Relaxed point defects in InGaAsP (R3m)

Each is one defect in a periodic cell, named by the atoms that it adds and removes. Nearby atoms may have rearranged, and its site needn't be the most stable one. Unless it was free, the lattice is the bulk crystal's, which may come from another functional.

Cl in place of one As atom (As11ClGa12In12P12, charge +2), loosely relaxed in HSE06:
48
Lattice="-8.1306 2.3471 -6.7053 -2.0326 -8.2149 -6.7053 -10.1633 1.1736 6.7053" pbc="T T T"
P -10.144 -5.856 -10.834
Ga -10.188 -3.506 -10.155
As -4.02 -6.983 -7.752
As -8.055 0.003 -7.755
As -14.275 -3.463 -7.746
As -10.18 -3.489 -7.726
As -6.133 -3.545 -7.735
In -12.227 -4.671 -6.744
In -8.178 -4.725 -6.738
In -4.104 -4.665 -6.672
In -6.09 -1.228 -6.672
In -14.173 -1.146 -6.664
In -10.125 -1.142 -6.717
In -16.115 -4.808 -6.639
In -8.278 2.257 -6.626
P -12.209 -4.684 -4.179
P -8.134 -4.697 -4.174
P -10.157 -1.16 -4.177
P -12.176 2.341 -4.179
P -16.28 -4.699 -4.138
P -4.089 -4.698 -4.147
P -18.299 -1.194 -4.139
P -14.223 -1.169 -4.14
P -6.107 -1.196 -4.147
Ga -10.167 -5.874 -3.762
Ga -14.219 -5.894 -3.485
Ga -6.104 -5.895 -3.483
Ga -4.071 -2.355 -3.458
Ga -16.245 -2.344 -3.462
Ga -12.171 -2.328 -3.491
Ga -8.153 -2.341 -3.482
Ga -6.099 1.141 -3.452
Ga -14.197 1.187 -3.489
Ga -10.16 1.171 -3.453
As -12.236 -2.366 -1.053
Cl -10.146 -5.861 -1.022
As -8.101 -2.421 -1.039
As -4.034 -2.334 -1.028
As -14.261 1.14 -1.049
As -6.076 1.137 -1.022
As -10.144 1.182 -1.02
In -12.182 0.002 -0.024
In -8.125 -0.042 -0.039
In -4.015 0.011 -0.012
In -10.184 -3.345 0.066
P -12.211 -0.008 2.52
P -8.129 -0.024 2.527
Ga -10.183 -1.158 3.217

Cl in place of one As atom (As11ClGa12In12P12, charge +1, atomic moments summing to 0.5 μB), relaxed in HSE06:
48
Lattice="-8.1306 2.3471 -6.7053 -2.0326 -8.2149 -6.7053 -10.1633 1.1736 6.7053" pbc="T T T"
P -10.161 -5.832 -10.726
Ga -10.175 -3.478 -10.064
As -14.229 -3.495 -7.757
As -6.174 -3.494 -7.752
As -4.041 -6.967 -7.743
As -8.075 0.348 -7.654
As -10.148 -3.373 -7.648
In -8.18 -4.773 -6.811
In -16.032 -4.898 -6.656
In -12.167 -4.626 -6.718
In -4.14 -4.612 -6.712
In -6.226 -1.157 -6.7
In -10.074 -0.983 -6.689
P -8.1 -4.704 -4.264
P -16.295 -4.692 -4.156
P -12.179 -4.703 -4.169
P -4.074 -4.694 -4.165
P -14.225 -1.184 -4.173
P -6.138 -1.206 -4.155
P -10.157 -1.149 -4.154
P -12.177 2.329 -4.167
P -18.315 -1.136 -4.054
Ga -10.103 -5.922 -3.849
Ga -14.222 -5.878 -3.476
Ga -6.095 -5.891 -3.503
Ga -8.169 -2.385 -3.45
Ga -4.089 -2.35 -3.468
Ga -16.262 -2.324 -3.472
Ga -12.173 -2.337 -3.496
Ga -14.207 1.167 -3.488
Ga -6.113 1.129 -3.439
Ga -10.166 1.173 -3.415
Cl -9.83 -6.067 -1.443
As -12.22 -2.366 -1.057
As -8.312 -2.603 -1.004
As -4.076 -2.354 -1.03
As -14.257 1.041 -1.041
As -6.111 1.049 -1.01
As -10.132 1.214 -0.986
In -8.187 -0.202 -0.094
In -6.131 -3.498 -0.002
In -12.143 -0.026 0.005
In -4.005 -0.013 -0.001
In -10.408 -3.733 0.136
In -12.11 -6.649 0.179
P -8.126 -0.068 2.457
P -12.212 -0.001 2.546
Ga -10.166 -1.107 3.311

Cl in place of one As atom (As11ClGa12In12P12), relaxed in HSE06:
48
Lattice="-8.1306 2.3471 -6.7053 -2.0326 -8.2149 -6.7053 -10.1633 1.1736 6.7053" pbc="T T T"
P -10.208 -5.829 -10.711
Ga -10.169 -3.463 -10.044
As -14.209 -3.503 -7.754
As -6.152 -3.486 -7.756
As -4.008 -7.009 -7.704
As -10.13 -3.326 -7.627
As -8.067 0.491 -7.609
In -8.168 -4.784 -6.867
In -12.139 -4.608 -6.704
In -6.277 -1.137 -6.713
In -10.041 -0.918 -6.673
In -16.015 -4.912 -6.643
P -8.09 -4.697 -4.329
P -12.187 -4.698 -4.157
P -4.073 -4.689 -4.18
P -14.231 -1.18 -4.172
P -6.158 -1.207 -4.156
P -12.192 2.333 -4.164
P -16.325 -4.674 -4.148
P -10.163 -1.14 -4.137
P -18.331 -1.071 -4.041
Ga -10.091 -5.939 -3.936
Ga -6.101 -5.881 -3.513
Ga -16.298 -2.283 -3.476
Ga -12.181 -2.329 -3.455
Ga -4.101 -2.348 -3.464
Ga -14.227 1.176 -3.482
Ga -14.247 -5.862 -3.436
Ga -8.18 -2.408 -3.441
Ga -6.162 1.139 -3.439
Ga -10.177 1.185 -3.386
Cl -9.615 -6.235 -1.68
As -8.388 -2.718 -0.997
As -12.136 -2.363 -1.022
As -4.082 -2.354 -1.02
As -14.27 1.024 -1.025
As -6.155 1.009 -1.009
As -10.149 1.218 -0.959
In -8.243 -0.297 -0.137
In -6.151 -3.498 -0.007
In -14.259 -3.438 -0.044
In -12.161 -0.035 0.027
In -4.016 0.004 -0.006
In -11.932 -6.439 0.22
In -10.479 -3.977 0.171
P -8.143 -0.091 2.4
P -12.228 0.015 2.57
Ga -10.167 -1.078 3.362

Cl in place of one As atom (As11ClGa12In12P12, charge -2), loosely relaxed in HSE06:
48
Lattice="-8.1306 2.3471 -6.7053 -2.0326 -8.2149 -6.7053 -10.1633 1.1736 6.7053" pbc="T T T"
P -10.138 -5.863 -10.586
Ga -10.151 -3.467 -10.054
As -14.645 -3.63 -7.726
As -6.118 -3.549 -7.729
As -3.653 -7.224 -7.563
As -10.291 -3.388 -7.634
As -8.067 0.428 -7.565
In -8.226 -4.767 -6.961
In -4.101 -4.804 -6.753
In -12.453 -4.598 -6.827
In -6.199 -1.174 -6.752
In -10.052 -0.989 -6.712
In -16.767 -4.867 -6.498
In -19.521 -4.237 -6.261
P -8.06 -4.667 -4.438
P -12.241 -4.676 -4.304
Ga -10.124 -5.86 -4.159
P -4.08 -4.722 -4.164
P -14.226 -1.183 -4.22
P -10.151 -1.152 -4.158
P -6.111 -1.196 -4.163
P -12.155 2.324 -4.157
P -16.154 -4.739 -3.991
P -18.26 -1.082 -3.996
Ga -6.151 -5.881 -3.468
Ga -8.153 -2.406 -3.469
Ga -4.068 -2.366 -3.467
Ga -12.183 -2.344 -3.483
Ga -14.209 1.168 -3.482
Ga -16.23 -2.347 -3.441
Ga -6.037 1.136 -3.351
Ga -10.154 1.162 -3.37
Ga -14.14 -5.892 -3.294
Cl -9.975 -5.791 -1.97
As -8.416 -2.679 -1.021
As -4.117 -2.392 -1.015
As -12.237 -2.337 -1.031
As -14.231 1.113 -1.03
As -6.034 0.971 -0.931
As -10.114 1.186 -0.946
In -6.203 -3.6 -0.064
In -8.163 -0.295 -0.124
In -12.177 -0.001 0.023
In -3.839 -0.02 -0.003
In -10.549 -3.889 0.202
P -8.127 -0.072 2.398
P -12.181 -0.004 2.583
Ga -10.13 -1.108 3.409

Cl in place of one As atom (As11ClGa12In12P12, charge -4), loosely relaxed in HSE06:
48
Lattice="-8.1306 2.3471 -6.7053 -2.0326 -8.2149 -6.7053 -10.1633 1.1736 6.7053" pbc="T T T"
P -10.172 -5.867 -10.69
Ga -10.102 -3.494 -10.096
As -14.594 -3.629 -7.736
As -6.193 -3.587 -7.737
As -10.286 -3.403 -7.66
As -3.729 -7.179 -7.577
As -8.078 0.358 -7.59
In -8.32 -4.814 -6.774
In -4.116 -4.746 -6.756
In -6.177 -1.207 -6.76
In -12.437 -4.585 -6.735
In -10.07 -1.023 -6.686
In -16.806 -4.806 -6.618
In -19.565 -4.262 -6.421
Ga -10.109 -5.836 -4.584
P -7.808 -4.511 -4.331
P -3.974 -4.697 -4.17
P -12.387 -4.642 -4.22
P -14.189 -1.148 -4.235
P -6.049 -1.094 -4.176
P -16.206 -4.686 -4.053
P -10.128 -1.172 -4.131
P -18.252 -1.135 -4.059
P -12.175 2.372 -4.132
Ga -6.033 -5.77 -3.453
Ga -12.224 -2.357 -3.483
Ga -8.007 -2.341 -3.461
Ga -4.034 -2.331 -3.476
Ga -14.256 1.161 -3.488
Ga -16.194 -2.312 -3.448
Ga -10.173 1.168 -3.389
Ga -6.053 1.214 -3.393
Ga -14.238 -5.811 -3.3
Cl -9.945 -5.784 -2.221
As -8.402 -2.642 -1.043
As -4.112 -2.375 -1.01
As -12.236 -2.302 -1.025
As -6.072 0.992 -0.958
As -14.223 1.11 -1.028
As -10.09 1.215 -0.953
In -6.207 -3.594 -0.074
In -8.173 -0.293 -0.047
In -12.15 0.035 0.038
In -3.896 0.006 0.018
In -10.53 -3.948 0.078
P -8.186 -0.198 2.464
P -12.158 0.026 2.602
Ga -10.123 -1.209 3.389

Cl in place of one As atom (As11ClGa12In12P12, charge -3, atomic moments summing to 0.5 μB), relaxed in HSE06:
48
Lattice="-8.1306 2.3471 -6.7053 -2.0326 -8.2149 -6.7053 -10.1633 1.1736 6.7053" pbc="T T T"
P -10.158 -5.874 -10.639
Ga -10.134 -3.49 -10.067
As -14.63 -3.622 -7.737
As -6.123 -3.555 -7.731
As -3.685 -7.216 -7.569
As -10.283 -3.409 -7.636
As -8.079 0.394 -7.572
In -8.229 -4.769 -6.888
In -4.093 -4.792 -6.751
In -12.455 -4.6 -6.793
In -6.187 -1.178 -6.753
In -10.061 -1.015 -6.696
In -16.773 -4.832 -6.545
In -19.528 -4.251 -6.334
Ga -10.128 -5.86 -4.359
P -7.97 -4.615 -4.386
P -12.325 -4.665 -4.276
P -4.035 -4.717 -4.165
P -14.205 -1.169 -4.224
P -6.085 -1.158 -4.167
P -10.138 -1.172 -4.141
P -12.166 2.342 -4.142
P -16.182 -4.72 -4.007
P -18.257 -1.111 -4.006
Ga -6.105 -5.828 -3.469
Ga -12.201 -2.36 -3.485
Ga -8.082 -2.393 -3.466
Ga -4.052 -2.356 -3.471
Ga -14.231 1.161 -3.483
Ga -16.208 -2.332 -3.445
Ga -10.164 1.157 -3.38
Ga -6.053 1.163 -3.365
Ga -14.186 -5.856 -3.296
Cl -10.006 -5.791 -2.096
As -8.407 -2.67 -1.029
As -4.11 -2.386 -1.012
As -12.226 -2.333 -1.028
As -14.223 1.117 -1.026
As -6.053 0.987 -0.933
As -10.109 1.191 -0.95
In -6.2 -3.595 -0.066
In -8.17 -0.297 -0.089
In -12.168 0.004 0.031
In -3.866 -0.01 0.009
In -10.529 -3.919 0.162
P -8.16 -0.146 2.427
P -12.171 0.006 2.593
Ga -10.124 -1.157 3.404

Cl in place of one As atom (As11ClGa12In12P12, charge -1, atomic moments summing to 0.6 μB), loosely relaxed in HSE06:
48
Lattice="-8.1306 2.3471 -6.7053 -2.0326 -8.2149 -6.7053 -10.1633 1.1736 6.7053" pbc="T T T"
P -10.15 -5.861 -10.617
Ga -10.174 -3.473 -10.058
As -14.591 -3.561 -7.735
As -6.114 -3.538 -7.745
As -3.682 -7.155 -7.607
As -10.274 -3.374 -7.642
As -8.03 0.38 -7.611
In -8.218 -4.753 -6.957
In -12.425 -4.594 -6.834
In -4.096 -4.755 -6.742
In -6.164 -1.182 -6.74
In -10.038 -0.981 -6.696
In -16.668 -4.764 -6.529
In -19.64 -4.304 -6.337
P -8.071 -4.665 -4.434
P -12.236 -4.666 -4.309
P -4.089 -4.709 -4.164
P -14.217 -1.167 -4.192
P -6.113 -1.197 -4.163
P -10.153 -1.148 -4.152
P -12.159 2.335 -4.154
Ga -10.13 -5.858 -4.149
P -16.201 -4.73 -4.005
P -18.284 -1.112 -4.012
Ga -6.156 -5.869 -3.485
Ga -8.153 -2.403 -3.486
Ga -4.069 -2.358 -3.467
Ga -16.233 -2.337 -3.453
Ga -12.176 -2.345 -3.473
Ga -14.213 1.188 -3.475
Ga -14.144 -5.887 -3.354
Ga -6.064 1.132 -3.352
Ga -10.16 1.168 -3.375
Cl -9.991 -5.804 -1.939
As -8.341 -2.66 -1.033
As -12.195 -2.364 -1.018
As -4.073 -2.358 -1.019
As -14.24 1.167 -1.017
As -10.117 1.194 -0.956
As -6.026 0.99 -0.938
In -8.157 -0.267 -0.135
In -6.139 -3.552 -0.037
In -12.18 0.002 0.006
In -3.833 0.004 0.009
In -10.421 -3.865 0.169
P -8.125 -0.064 2.389
P -12.189 0.001 2.564
Ga -10.136 -1.102 3.346

Nb in place of one In atom (As12Ga12In11NbP12, charge +2), loosely relaxed in r2SCAN+rVV10:
48
Lattice="-8.1306 2.3471 -6.7053 -2.0326 -8.2149 -6.7053 -10.1633 1.1736 6.7053" pbc="T T T"
Nb -10.104 -5.836 -13.32
P -10.154 -5.865 -10.83
Ga -10.177 -3.471 -10.158
As -3.9 -7.154 -7.754
As -8.148 0.2 -7.753
As -6.175 -3.564 -7.743
As -14.293 -3.502 -7.74
As -10.183 -3.455 -7.723
In -16.265 -4.737 -6.671
In -8.22 -4.747 -6.72
In -4.103 -4.687 -6.713
In -12.242 -4.643 -6.724
In -14.213 -1.163 -6.693
In -6.11 -1.207 -6.714
In -10.166 -1.118 -6.671
P -12.195 -4.676 -4.173
P -8.15 -4.709 -4.174
P -4.091 -4.698 -4.168
P -14.229 -1.173 -4.155
P -6.114 -1.194 -4.169
P -16.247 -4.699 -4.129
P -18.294 -1.159 -4.131
P -10.16 -1.167 -4.139
P -12.191 2.343 -4.139
Ga -10.169 -5.868 -3.551
Ga -14.198 -5.878 -3.549
Ga -6.114 -5.873 -3.47
Ga -8.14 -2.364 -3.472
Ga -16.252 -2.341 -3.467
Ga -12.197 -2.335 -3.464
Ga -4.07 -2.349 -3.5
Ga -6.057 1.135 -3.45
Ga -14.223 1.168 -3.467
Ga -10.181 1.163 -3.424
As -4.056 -2.34 -1.06
As -10.239 -5.91 -1.032
As -8.146 -2.41 -1.036
As -12.216 -2.344 -1.03
As -6.047 1.123 -1.016
As -14.239 1.16 -1.033
As -10.1 1.211 -0.997
In -10.204 -3.5 0.031
In -8.109 -0.063 -0.02
In -12.166 0.021 -0.042
In -4.016 -0.03 0.034
P -12.196 -0.002 2.514
P -8.116 -0.003 2.531
Ga -10.155 -1.143 3.157

Nb in place of one In atom (As12Ga12In11NbP12, atomic moments summing to 1.6 μB), loosely relaxed in r2SCAN+rVV10:
48
Lattice="-8.1306 2.3471 -6.7053 -2.0326 -8.2149 -6.7053 -10.1633 1.1736 6.7053" pbc="T T T"
Nb -10.124 -5.849 -13.35
P -10.156 -5.862 -10.857
Ga -10.16 -3.515 -10.151
As -3.991 -7.105 -7.741
As -14.243 -3.519 -7.737
As -10.167 -3.484 -7.716
As -6.122 -3.537 -7.738
As -8.147 0.092 -7.741
In -16.264 -4.705 -6.702
In -12.203 -4.681 -6.712
In -8.16 -4.713 -6.717
In -4.085 -4.72 -6.726
In -6.127 -1.181 -6.728
In -10.167 -1.134 -6.703
P -16.258 -4.694 -4.152
P -12.194 -4.689 -4.169
P -8.134 -4.698 -4.169
P -4.072 -4.702 -4.173
P -18.294 -1.168 -4.152
P -14.23 -1.173 -4.162
P -10.168 -1.164 -4.158
P -6.107 -1.174 -4.174
P -12.19 2.339 -4.158
Ga -14.22 -5.869 -3.49
Ga -10.155 -5.863 -3.482
Ga -6.097 -5.872 -3.471
Ga -4.076 -2.352 -3.488
Ga -16.259 -2.345 -3.464
Ga -12.192 -2.343 -3.464
Ga -8.133 -2.344 -3.474
Ga -14.225 1.178 -3.466
Ga -10.152 1.18 -3.438
Ga -6.093 1.175 -3.449
As -10.192 -5.888 -1.021
As -8.14 -2.364 -1.035
As -4.084 -2.356 -1.048
As -12.211 -2.349 -1.028
As -14.24 1.165 -1.03
As -10.153 1.179 -1.003
As -6.07 1.151 -1.013
In -10.178 -3.522 0.002
In -6.106 -3.523 0
In -12.204 -0.003 -0.02
In -8.124 -0.018 -0.01
In -4.034 -0.019 0.002
P -12.208 -0.004 2.519
P -8.128 0 2.533
Ga -10.165 -1.162 3.214

Nb in place of one In atom (As12Ga12In11NbP12, charge -2, atomic moments summing to 1.6 μB), loosely relaxed in r2SCAN+rVV10:
48
Lattice="-8.1306 2.3471 -6.7053 -2.0326 -8.2149 -6.7053 -10.1633 1.1736 6.7053" pbc="T T T"
Nb -10.15 -5.8 -12.823
Ga -10.104 -3.512 -10.469
P -10.203 -5.977 -10.43
As -10.157 -3.459 -7.907
As -14.244 -3.537 -7.751
As -6.134 -3.494 -7.76
As -3.834 -7.155 -7.676
As -8.154 0.327 -7.653
In -4.115 -4.758 -6.77
In -12.141 -4.69 -6.792
In -8.196 -4.691 -6.781
In -10.087 -1.149 -6.772
In -16.331 -4.666 -6.734
P -16.219 -4.708 -4.168
P -12.193 -4.736 -4.213
P -8.129 -4.685 -4.206
P -4.108 -4.683 -4.21
P -10.215 -1.263 -4.206
P -14.238 -1.182 -4.179
P -6.082 -1.19 -4.212
P -18.246 -1.044 -4.179
P -12.221 2.32 -4.165
Ga -6.107 -5.866 -3.494
Ga -12.216 -2.415 -3.492
Ga -4.092 -2.375 -3.481
Ga -16.285 -2.332 -3.491
Ga -8.12 -2.346 -3.505
Ga -10.242 1.048 -3.514
Ga -6.024 1.135 -3.492
Ga -14.252 1.189 -3.479
Ga -14.203 -5.888 -3.42
Ga -10.147 -5.839 -3.39
As -8.135 -2.33 -1.061
As -12.222 -2.364 -1.042
As -4.061 -2.357 -1.039
As -10.206 1.131 -1.033
As -6.003 1.137 -1.029
As -14.236 1.175 -1.033
As -10.354 -5.935 -0.93
In -16.355 0.067 -0.074
In -10.165 -3.542 -0.026
In -6.107 -3.524 -0.028
In -12.229 -0.029 0.029
In -8.109 0.03 -0.031
In -3.941 0.003 -0.009
P -8.113 0.06 2.53
P -12.219 -0.023 2.57
Ga -10.12 -1.105 3.315

Nb in place of one In atom (As12Ga12In11NbP12, charge -4), loosely relaxed in r2SCAN+rVV10:
48
Lattice="-8.1306 2.3471 -6.7053 -2.0326 -8.2149 -6.7053 -10.1633 1.1736 6.7053" pbc="T T T"
Nb -10.104 -5.816 -12.283
Ga -10.151 -3.494 -10.876
P -10.192 -5.869 -9.939
As -10.192 -3.482 -7.986
As -6.188 -3.554 -7.736
As -14.19 -3.521 -7.736
As -3.77 -7.226 -7.49
As -8.161 0.375 -7.491
In -8.286 -4.77 -6.784
In -4.141 -4.762 -6.773
In -10.071 -1.247 -6.774
In -6.212 -1.176 -6.772
In -16.255 -4.656 -6.717
In -12.104 -4.737 -6.741
Ga -10.13 1.207 -4.272
P -8.158 -4.694 -4.151
P -4.15 -4.613 -4.215
P -10.206 -1.256 -4.203
P -6.083 -1.265 -4.212
Ga -6.082 1.197 -4.165
P -12.302 2.376 -4.203
P -16.09 -4.692 -4.134
P -12.145 -4.706 -4.132
P -14.243 -1.167 -4.148
P -18.221 -1.003 -4.134
Ga -6.105 -5.84 -3.484
Ga -16.276 -2.34 -3.466
Ga -8.124 -2.342 -3.482
Ga -12.201 -2.365 -3.433
Ga -4.102 -2.354 -3.414
Ga -14.263 1.203 -3.438
Ga -14.116 -5.876 -3.273
Ga -10.156 -5.847 -3.278
As -6.091 1.153 -1.281
As -10.201 1.169 -1.2
As -12.235 -2.322 -0.978
As -8.127 -2.298 -1.031
As -4.031 -2.311 -0.974
As -14.244 1.152 -0.982
As -10.361 -5.972 -0.776
In -4.094 0.139 -0.069
In -10.147 -3.518 -0.011
In -6.088 -3.501 -0.016
In -8.136 0.119 -0.043
In -12.127 0.06 0.071
P -12.209 0.011 2.636
P -8.132 0.074 2.567
Ga -10.129 -1.048 3.43

Nb in place of one In atom (As12Ga12In11NbP12, charge -3, atomic moments summing to 0.8 μB), loosely relaxed in r2SCAN+rVV10:
48
Lattice="-8.1306 2.3471 -6.7053 -2.0326 -8.2149 -6.7053 -10.1633 1.1736 6.7053" pbc="T T T"
Nb -10.115 -5.822 -12.456
Ga -10.09 -3.545 -10.834
P -10.434 -6.007 -10.132
As -10.131 -3.45 -8.006
As -14.166 -3.52 -7.751
As -6.156 -3.537 -7.75
As -3.758 -7.213 -7.546
As -8.139 0.377 -7.547
In -4.123 -4.769 -6.777
In -12.059 -4.669 -6.776
In -8.251 -4.744 -6.791
In -10.069 -1.188 -6.784
In -6.206 -1.16 -6.777
In -16.233 -4.636 -6.704
P -12.131 -4.727 -4.169
P -8.146 -4.688 -4.177
P -4.103 -4.633 -4.22
P -10.22 -1.257 -4.2
P -14.227 -1.157 -4.164
P -6.083 -1.209 -4.22
P -12.313 2.365 -4.202
P -16.071 -4.677 -4.138
P -18.196 -0.998 -4.137
Ga -6.097 1.278 -4.119
Ga -6.082 -5.821 -3.493
Ga -12.211 -2.397 -3.461
Ga -16.244 -2.324 -3.478
Ga -8.098 -2.333 -3.493
Ga -10.419 1.044 -3.511
Ga -14.295 1.21 -3.464
Ga -4.117 -2.356 -3.437
Ga -14.115 -5.867 -3.322
Ga -10.138 -5.838 -3.285
As -6.036 1.195 -1.3
As -12.208 -2.365 -1.006
As -8.112 -2.276 -1.046
As -4.037 -2.315 -1.001
As -10.265 1.131 -0.988
As -14.262 1.193 -1.008
As -10.317 -5.946 -0.785
In -8.055 0.125 -0.076
In -4.047 0.111 -0.08
In -10.112 -3.509 0.002
In -6.087 -3.502 -0.025
In -12.267 -0.027 0.091
P -8.141 0.097 2.532
P -12.217 0.004 2.635
Ga -10.118 -1.053 3.381

Nb in place of one In atom (As12Ga12In11NbP12, charge -1, atomic moments summing to 2.2 μB), relaxed in r2SCAN+rVV10:
48
Lattice="-8.1306 2.3471 -6.7053 -2.0326 -8.2149 -6.7053 -10.1633 1.1736 6.7053" pbc="T T T"
Nb -10.124 -5.846 -13.127
P -10.182 -5.876 -10.663
Ga -10.161 -3.502 -10.164
As -6.113 -3.531 -7.757
As -3.892 -7.143 -7.739
As -14.254 -3.528 -7.748
As -10.168 -3.442 -7.719
As -8.131 0.199 -7.739
In -4.084 -4.76 -6.755
In -8.162 -4.714 -6.754
In -6.163 -1.16 -6.758
In -16.323 -4.688 -6.741
In -12.197 -4.67 -6.724
In -10.112 -1.082 -6.711
P -16.263 -4.7 -4.185
P -12.193 -4.701 -4.179
P -8.11 -4.681 -4.204
P -4.069 -4.695 -4.19
P -18.299 -1.172 -4.187
P -14.23 -1.174 -4.172
P -10.171 -1.166 -4.161
P -6.101 -1.177 -4.193
P -12.196 2.341 -4.16
Ga -14.231 -5.858 -3.467
Ga -10.138 -5.855 -3.483
Ga -6.094 -5.857 -3.487
Ga -16.269 -2.351 -3.487
Ga -12.193 -2.36 -3.473
Ga -4.078 -2.353 -3.485
Ga -8.121 -2.343 -3.487
Ga -14.238 1.185 -3.476
Ga -6.082 1.166 -3.461
Ga -10.184 1.165 -3.422
As -10.292 -5.946 -1.044
As -12.213 -2.351 -1.033
As -8.151 -2.367 -1.044
As -4.071 -2.349 -1.043
As -6.035 1.129 -1.016
As -14.241 1.161 -1.035
As -10.175 1.169 -0.984
In -10.189 -3.583 -0.038
In -6.103 -3.523 -0.014
In -12.219 -0.013 0.012
In -8.115 -0.015 -0.021
In -3.963 0.002 -0.005
P -12.21 -0.007 2.546
P -8.138 0.005 2.525
Ga -10.158 -1.182 3.24

Nb in place of one In atom (As12Ga12In11NbP12, charge +1, atomic moments summing to 0.8 μB), loosely relaxed in r2SCAN+rVV10:
48
Lattice="-8.1306 2.3471 -6.7053 -2.0326 -8.2149 -6.7053 -10.1633 1.1736 6.7053" pbc="T T T"
P -10.145 -5.858 -10.844
Ga -10.162 -3.491 -10.151
As -3.962 -7.176 -7.752
As -8.194 0.158 -7.751
As -14.258 -3.516 -7.732
As -10.163 -3.472 -7.718
As -6.134 -3.545 -7.737
In -16.261 -4.721 -6.692
In -12.209 -4.662 -6.722
In -8.177 -4.722 -6.712
In -4.088 -4.731 -6.715
In -14.233 -1.175 -6.695
In -6.141 -1.179 -6.716
In -10.184 -1.133 -6.682
Nb -20.264 -4.658 -6.628
P -12.185 -4.681 -4.175
P -8.139 -4.701 -4.165
P -4.079 -4.704 -4.167
P -14.229 -1.172 -4.158
P -6.111 -1.182 -4.169
P -16.249 -4.695 -4.142
P -18.292 -1.159 -4.141
P -10.164 -1.165 -4.145
P -12.191 2.341 -4.147
Ga -14.203 -5.869 -3.522
Ga -10.157 -5.864 -3.522
Ga -6.103 -5.873 -3.461
Ga -8.135 -2.351 -3.463
Ga -16.256 -2.342 -3.466
Ga -12.196 -2.34 -3.461
Ga -4.069 -2.35 -3.502
Ga -14.225 1.173 -3.46
Ga -10.169 1.171 -3.442
Ga -6.07 1.157 -3.448
As -4.082 -2.358 -1.059
As -10.197 -5.889 -1.029
As -12.22 -2.357 -1.027
As -8.143 -2.379 -1.029
As -6.061 1.149 -1.016
As -14.251 1.159 -1.027
As -10.132 1.194 -1.011
In -10.191 -3.509 0.014
In -12.19 0.004 -0.041
In -8.114 -0.029 -0.02
In -4.044 -0.038 0.019
P -12.199 0.002 2.51
P -8.116 0.005 2.528
Ga -10.156 -1.145 3.182

Nb in place of one In atom (As12Ga12In11NbP12, charge +2), relaxed in HSE06:
48
Lattice="-8.1306 2.3471 -6.7053 -2.0326 -8.2149 -6.7053 -10.1633 1.1736 6.7053" pbc="T T T"
Nb -10.11 -5.84 -13.309
P -10.158 -5.865 -10.848
Ga -10.176 -3.467 -10.163
As -3.881 -7.164 -7.747
As -6.158 -3.555 -7.731
As -14.292 -3.506 -7.733
As -10.174 -3.457 -7.724
As -8.146 0.219 -7.749
In -16.274 -4.734 -6.67
In -8.201 -4.734 -6.717
In -4.09 -4.695 -6.709
In -12.233 -4.648 -6.728
In -14.217 -1.166 -6.696
In -6.11 -1.194 -6.709
In -10.164 -1.118 -6.675
P -12.195 -4.681 -4.177
P -8.153 -4.708 -4.172
P -4.091 -4.698 -4.171
P -14.226 -1.173 -4.16
P -6.115 -1.194 -4.171
P -16.249 -4.697 -4.132
P -18.291 -1.161 -4.134
P -10.163 -1.172 -4.148
P -12.195 2.345 -4.148
Ga -14.197 -5.88 -3.548
Ga -10.174 -5.872 -3.55
Ga -6.117 -5.873 -3.467
Ga -8.143 -2.364 -3.468
Ga -4.071 -2.351 -3.495
Ga -16.246 -2.338 -3.461
Ga -12.198 -2.34 -3.465
Ga -6.056 1.135 -3.457
Ga -14.225 1.167 -3.467
Ga -10.189 1.159 -3.435
As -4.054 -2.341 -1.052
As -10.27 -5.926 -1.023
As -12.213 -2.35 -1.026
As -8.149 -2.407 -1.028
As -6.046 1.134 -1.018
As -14.242 1.165 -1.028
As -10.106 1.207 -1.004
In -10.205 -3.507 0.033
In -8.109 -0.053 -0.023
In -12.169 0.018 -0.041
In -4.016 -0.029 0.03
P -12.197 -0.002 2.515
P -8.118 -0.003 2.527
Ga -10.156 -1.14 3.155

Nb in place of one In atom (As12Ga12In11NbP12, charge +1, atomic moments summing to 0.8 μB), relaxed in HSE06:
48
Lattice="-8.1306 2.3471 -6.7053 -2.0326 -8.2149 -6.7053 -10.1633 1.1736 6.7053" pbc="T T T"
Nb -10.099 -5.834 -13.32
P -10.143 -5.855 -10.847
Ga -10.161 -3.486 -10.157
As -3.947 -7.196 -7.746
As -14.252 -3.517 -7.727
As -10.155 -3.484 -7.721
As -6.112 -3.529 -7.723
As -8.205 0.177 -7.748
In -16.264 -4.714 -6.69
In -12.202 -4.675 -6.723
In -8.154 -4.707 -6.706
In -4.074 -4.747 -6.715
In -14.231 -1.175 -6.695
In -6.145 -1.155 -6.714
In -10.184 -1.14 -6.693
P -12.188 -4.689 -4.177
P -8.141 -4.699 -4.161
P -4.08 -4.706 -4.172
P -14.229 -1.17 -4.158
P -10.166 -1.174 -4.157
P -6.11 -1.181 -4.171
P -12.192 2.342 -4.156
P -16.247 -4.695 -4.145
P -18.284 -1.163 -4.147
Ga -14.202 -5.877 -3.515
Ga -10.162 -5.868 -3.518
Ga -6.105 -5.874 -3.461
Ga -4.068 -2.352 -3.5
Ga -16.249 -2.343 -3.459
Ga -12.197 -2.345 -3.465
Ga -8.135 -2.349 -3.461
Ga -14.227 1.176 -3.464
Ga -10.173 1.163 -3.457
Ga -6.067 1.158 -3.452
As -4.078 -2.354 -1.056
As -10.212 -5.893 -1.019
As -12.217 -2.362 -1.028
As -8.138 -2.368 -1.021
As -14.253 1.168 -1.026
As -10.141 1.185 -1.021
As -6.06 1.163 -1.016
In -10.185 -3.507 0.014
In -12.198 0 -0.041
In -8.114 -0.014 -0.018
In -4.045 -0.036 0.014
P -12.198 0 2.509
P -8.124 0.002 2.528
Ga -10.16 -1.149 3.188
